Relaxed structures: Cmcm ZrSi(111) on R-3m RbSmSe2(10-14)

3 cells of ZrSi(111) on 2 of RbSmSe2(10-14), with [3-1-2] along [1-210]; the film is strained by +2.1% and −4.3% in the plane and +0.9% along its normal. The learned potential PET-MAD placed the film on the substrate, for up to three pairs of terminations. DFT then relaxed up to 6 Å on each side of the interface, with the rest of the substrate held and the rest of the film rigid, and the same atoms of each slab alone.

The strained slab of Cmcm ZrSi(111) alone (30 Si and 30 Zr atoms), relaxed in r2SCAN+rVV10:
60
Lattice="-8.578 0 0 -4.289 -9.3315 0 0 0 25.6" pbc="T T F"
Si -8.741 -8.802 7.095
Si -4.452 -5.691 7.095
Si -8.741 -2.581 7.095
Zr -10.52 -6.852 7.441
Zr -6.231 -3.741 7.441
Zr -1.942 -0.631 7.441
Si -4.523 -7.937 7.865
Si -8.812 -4.827 7.865
Si -4.523 -1.716 7.865
Zr -7.025 -6.849 7.989
Zr -2.736 -3.739 7.989
Zr -7.025 -0.628 7.989
Si -11.375 -7.789 9.776
Si -7.086 -4.678 9.776
Si -2.796 -1.568 9.776
Zr -8.828 -8.846 9.926
Zr -4.539 -5.736 9.926
Zr -8.828 -2.625 9.926
Zr -5.353 -8.894 10.475
Zr -9.642 -5.784 10.475
Zr -5.353 -2.673 10.475
Si -7.125 -6.865 10.677
Si -2.836 -3.754 10.677
Si -7.125 -0.644 10.677
Si -5.348 -6.704 12.355
Si -9.637 -3.594 12.355
Si -5.348 -0.483 12.355
Zr -11.399 -7.781 12.527
Zr -7.11 -4.67 12.527
Zr -2.821 -1.56 12.527
Zr -7.932 -7.828 13.072
Zr -3.643 -4.718 13.072
Zr -7.932 -1.607 13.072
Si -5.404 -8.902 13.244
Si -9.693 -5.792 13.244
Si -5.404 -2.682 13.244
Si -12.237 -8.723 14.924
Si -7.948 -5.612 14.924
Si -3.659 -2.502 14.924
Zr -5.438 -6.709 15.118
Zr -9.727 -3.599 15.118
Zr -5.438 -0.488 15.118
Zr -10.557 -6.732 15.663
Zr -6.268 -3.622 15.663
Zr -1.979 -0.511 15.663
Si -8.016 -7.807 15.803
Si -3.727 -4.696 15.803
Si -8.016 -1.586 15.803
Zr -12.363 -8.737 17.612
Zr -8.074 -5.626 17.612
Zr -3.785 -2.516 17.612
Si -6.309 -7.679 17.713
Si -10.598 -4.568 17.713
Si -6.309 -1.458 17.713
Zr -8.864 -8.757 18.128
Zr -4.575 -5.646 18.128
Zr -8.864 -2.536 18.128
Si -10.634 -6.801 18.509
Si -6.345 -3.69 18.509
Si -2.056 -0.58 18.509
